Relaxed structures: Be2Cd3STe4

Hydrostatic pressure was applied to Be2Cd3STe4. The atoms and the lattice relaxed at each pressure.

Be2Cd3STe4 (Imm2), relaxed in r2SCAN:
{"group": "Imm2", "cell": {"a": 4.245, "b": 21.186, "c": 6.112}, "sites": [["Be", "4d", 0, 0.4174, 0.9504], ["Cd", "2a", 0, 0, 0.0051], ["Cd", "4d", 0, 0.2013, 0.9404], ["S", "2b", 0, 0.5, 0.7583], ["Te", "4d", 0, 0.0935, 0.6713], ["Te", "4d", 0, 0.3184, 0.7312]]}

Be2Cd3STe4 (Imm2), at 2 GPa, relaxed in r2SCAN:
{"group": "Imm2", "cell": {"a": 4.181, "b": 20.958, "c": 6.041}, "sites": [["Be", "4d", 0, 0.4175, 0.0478], ["Cd", "2a", 0, 0, 0.9929], ["Cd", "4d", 0, 0.2022, 0.0627], ["S", "2b", 0, 0.5, 0.241], ["Te", "4d", 0, 0.0935, 0.3279], ["Te", "4d", 0, 0.3192, 0.2696]]}

Be2Cd3STe4 (Imm2), at 2 GPa, relaxed in PBEsol:
{"group": "Imm2", "cell": {"a": 4.141, "b": 20.754, "c": 5.974}, "sites": [["Be", "4d", 0, 0.4175, 0.0469], ["Cd", "2a", 0, 0, 0.9924], ["Cd", "4d", 0, 0.2024, 0.0628], ["S", "2b", 0, 0.5, 0.2426], ["Te", "4d", 0, 0.0935, 0.3284], ["Te", "4d", 0, 0.3195, 0.2694]]}

Be2Cd3STe4 (Imm2), at 4 GPa, relaxed in r2SCAN:
{"group": "Imm2", "cell": {"a": 4.126, "b": 20.764, "c": 5.979}, "sites": [["Be", "4d", 0, 0.4176, 0.954], ["Cd", "2a", 0, 0, 0.0086], ["Cd", "4d", 0, 0.2032, 0.9344], ["S", "2b", 0, 0.5, 0.7599], ["Te", "4d", 0, 0.0935, 0.6731], ["Te", "4d", 0, 0.3202, 0.7292]]}

Be2Cd3STe4 (Imm2), at 4 GPa, relaxed in PBEsol:
{"group": "Imm2", "cell": {"a": 4.088, "b": 20.565, "c": 5.912}, "sites": [["Be", "4d", 0, 0.4177, 0.045], ["Cd", "2a", 0, 0, 0.9907], ["Cd", "4d", 0, 0.2035, 0.0658], ["S", "2b", 0, 0.5, 0.2415], ["Te", "4d", 0, 0.0935, 0.3271], ["Te", "4d", 0, 0.3206, 0.2709]]}

Be2Cd3STe4 (Imm2), at 6 GPa, relaxed in r2SCAN:
{"group": "Imm2", "cell": {"a": 4.077, "b": 20.596, "c": 5.924}, "sites": [["Be", "4d", 0, 0.4177, 0.0443], ["Cd", "2a", 0, 0, 0.9901], ["Cd", "4d", 0, 0.2042, 0.0683], ["S", "2b", 0, 0.5, 0.239], ["Te", "4d", 0, 0.0936, 0.3257], ["Te", "4d", 0, 0.3211, 0.2721]]}

Be2Cd3STe4 (Imm2), at 6 GPa, relaxed in PBEsol:
{"group": "Imm2", "cell": {"a": 4.041, "b": 20.402, "c": 5.857}, "sites": [["Be", "4d", 0, 0.4179, 0.0429], ["Cd", "2a", 0, 0, 0.9893], ["Cd", "4d", 0, 0.2048, 0.0688], ["S", "2b", 0, 0.5, 0.2401], ["Te", "4d", 0, 0.0937, 0.3256], ["Te", "4d", 0, 0.3218, 0.2729]]}

Be2Cd3STe4 (Imm2), at 8 GPa, relaxed in r2SCAN:
{"group": "Imm2", "cell": {"a": 4.033, "b": 20.447, "c": 5.874}, "sites": [["Be", "4d", 0, 0.4179, 0.0426], ["Cd", "2a", 0, 0, 0.9889], ["Cd", "4d", 0, 0.2053, 0.0708], ["S", "2b", 0, 0.5, 0.2377], ["Te", "4d", 0, 0.0938, 0.3245], ["Te", "4d", 0, 0.3221, 0.2738]]}

Be2Cd3STe4 (Imm2), at 8 GPa, relaxed in PBEsol:
{"group": "Imm2", "cell": {"a": 3.998, "b": 20.258, "c": 5.807}, "sites": [["Be", "4d", 0, 0.4181, 0.9592], ["Cd", "2a", 0, 0, 0.012], ["Cd", "4d", 0, 0.2062, 0.9284], ["S", "2b", 0, 0.5, 0.7616], ["Te", "4d", 0, 0.0939, 0.676], ["Te", "4d", 0, 0.323, 0.7247]]}
